Relaxed point defects in CuTaO3 (C2/m)

Each is one defect in a periodic cell, named by the atoms that it adds and removes. Nearby atoms may have rearranged, and its site needn't be the most stable one. Unless it was free, the lattice is the bulk crystal's, which may come from another functional.

One O vacancy (Cu16O47Ta16), relaxed in r2SCAN:
79
Lattice="0.0417 -8.5338 -6.7617 -0.0417 -8.5338 6.7617 -9.3981 0 -20.3096" pbc="T T T"
O -8.203 -8.534 -24.161
O -8.506 -9.906 -21.969
O -8.506 -7.162 -21.969
Ta -7.115 -8.534 -21.868
Cu -9.376 -9.845 -20.302
Cu -9.376 -7.223 -20.302
Cu -7.342 -8.534 -19.33
Ta -7.011 -12.838 -18.498
Ta -7.011 -4.23 -18.498
O -8.139 -11.446 -17.704
O -8.139 -5.622 -17.704
O -8.149 -14.182 -17.646
O -8.149 -2.885 -17.646
O -8.147 -8.534 -17.426
Ta -9.366 -10.234 -16.995
Ta -9.366 -6.834 -16.995
O -5.897 -9.928 -16.215
O -5.897 -7.139 -16.215
Ta -7.011 -8.534 -15.427
O -8.5 -9.912 -15.225
O -8.5 -7.156 -15.225
Cu -6.749 -12.759 -14.888
Cu -6.749 -4.309 -14.888
O -6.396 -8.534 -13.731
Cu -4.662 -11.438 -13.488
Cu -4.662 -5.629 -13.488
O -7.744 -12.712 -13.402
O -7.744 -4.356 -13.402
Cu -7.379 -8.534 -12.226
O -5.58 -14.135 -11.897
O -5.58 -2.933 -11.897
O -5.595 -11.338 -11.84
O -5.595 -5.729 -11.84
Ta -2.364 -8.534 -11.632
O -3.5 -9.893 -10.812
O -3.5 -7.175 -10.812
O -3.47 -12.754 -10.506
O -3.47 -4.314 -10.506
Ta -4.674 -14.477 -10.131
Ta -4.674 -2.591 -10.131
Ta -4.768 -11.034 -10.025
Ta -4.768 -6.034 -10.025
O -5.923 -12.774 -9.739
O -5.923 -4.294 -9.739
O -5.966 -9.866 -9.149
O -5.966 -7.202 -9.149
O -3.796 -14.182 -8.388
O -3.764 -11.406 -8.367
O -3.764 -5.661 -8.367
O -3.796 -2.885 -8.388
Cu -2.017 -8.534 -8.161
O -1.734 -12.826 -6.92
O -1.734 -4.242 -6.92
Cu -4.694 -11.541 -6.749
O -3 -8.534 -6.654
Cu -4.694 -5.527 -6.749
Cu -2.66 -12.859 -5.38
Cu -2.66 -4.209 -5.38
O -0.904 -9.931 -5.187
O -0.904 -7.136 -5.187
Ta -2.409 -8.534 -4.949
O -3.498 -9.929 -4.147
O -3.498 -7.139 -4.147
Ta 0.016 -10.222 -3.468
Ta 0.016 -6.845 -3.468
O -1.243 -8.534 -3.029
O -1.175 -14.19 -2.655
O -1.225 -11.397 -2.679
O -1.225 -5.67 -2.679
O -1.175 -2.878 -2.655
Ta -2.301 -12.812 -1.884
Ta -2.301 -4.256 -1.884
Cu -2.095 -8.534 -1.391
Cu -0.007 -15.757 -0.054
Cu -0.007 -1.31 -0.054
O -2.988 -8.534 0.169
O -0.954 -9.936 1.617
O -0.954 -7.132 1.617
O -1.226 -8.534 3.74
